Relaxed point defects in W2C (Pbcn)

Each is one defect in a periodic cell, named by the atoms that it adds and removes. Nearby atoms may have rearranged, and its site needn't be the most stable one. Unless it was free, the lattice is the bulk crystal's, which may come from another functional.

Zr in place of one W atom (C16W31Zr), relaxed in r2SCAN:
48
Lattice="-4.7155 6.0794 5.2075 -4.7155 6.0794 -5.2075 -4.7155 -6.0794 -5.2075" pbc="T T T"
W -8.242 -0.772 -7.358
W -8.225 2.319 -7.37
C -7.071 0.748 -6.515
C -9.424 3.79 -6.491
W -5.909 5.295 -5.65
W -5.968 -3.744 -5.599
W -5.859 -0.748 -5.635
W -10.64 2.295 -5.624
W -5.91 2.289 -5.643
W -10.572 5.333 -5.638
W -8.275 0.755 -4.792
W -8.218 3.782 -4.771
C -4.766 -3.714 -3.862
C -7.066 -0.725 -3.922
C -9.428 2.29 -3.902
C -4.715 2.312 -3.911
C -11.743 5.296 -3.883
C -7.071 5.35 -3.895
W -5.848 0.751 -3.054
W -5.923 -2.257 -2.999
W -10.627 3.761 -3.016
W -5.909 3.812 -3.027
W -10.548 6.8 -3.007
W -5.887 6.846 -3.007
W -8.286 -0.748 -2.214
W -3.559 -0.741 -2.184
W -8.175 2.329 -2.21
W -3.509 2.284 -2.185
W -8.283 5.327 -2.171
W -8.228 8.376 -2.175
C -7.027 0.741 -1.363
C -2.348 0.748 -1.294
C -9.424 3.763 -1.294
C -4.709 3.776 -1.299
C -7.071 6.821 -1.298
C -9.423 9.863 -1.31
W -5.891 2.294 -0.443
W -5.861 5.329 -0.432
Zr -8.312 0.742 0.412
W -3.564 0.749 0.429
W -8.248 3.83 0.447
W -3.495 3.794 0.429
W -8.267 6.835 0.43
W -8.195 9.837 0.418
C -4.72 2.295 1.304
C -7.052 5.353 1.309
W -5.932 3.77 2.176
W -5.847 6.816 2.199

Zr in place of one C atom (C15W32Zr), relaxed in r2SCAN:
48
Lattice="-4.7155 6.0794 5.2075 -4.7155 6.0794 -5.2075 -4.7155 -6.0794 -5.2075" pbc="T T T"
W -8.29 -0.858 -7.328
W -8.428 2.001 -7.076
C -9.479 3.742 -6.476
C -6.996 0.62 -6.432
W -5.936 5.271 -5.673
W -6.005 -3.816 -5.619
W -5.865 -0.872 -5.556
W -5.924 2.258 -5.644
W -10.643 5.266 -5.564
W -10.774 2.353 -5.543
W -8.273 3.77 -4.772
W -13.146 6.559 -4.777
W -8.069 0.875 -4.589
C -7.069 -0.811 -3.864
C -4.777 2.237 -3.887
C -7.083 5.347 -3.937
C -9.454 2.308 -3.845
C -11.817 5.27 -3.843
W -5.966 3.779 -3.138
W -10.749 6.941 -3.064
W -5.903 6.914 -3.079
W -5.831 0.653 -2.963
W -6.078 -2.367 -2.89
W -10.65 3.761 -2.947
W -8.579 5.481 -2.489
W -8.298 -0.835 -2.172
W -8.285 8.264 -2.161
W -3.618 -0.765 -2.124
W -8.289 2.195 -2.072
W -3.596 2.302 -2.124
C -7.149 0.638 -1.257
C -2.427 0.745 -1.297
C -7.102 6.636 -1.313
C -9.443 9.815 -1.283
C -9.339 3.771 -1.194
C -5.015 3.901 -1.215
W -7.156 4.325 -0.793
W -5.894 2.072 -0.45
W -5.416 5.844 -0.144
W -3.58 0.797 0.406
W -3.557 3.778 0.4
W -8.267 6.808 0.456
W -8.276 9.803 0.47
Zr -8.473 3.168 1.002
C -4.756 2.315 1.306
C -7.148 5.239 1.26
W -5.91 3.848 2.16
W -5.919 6.858 2.246
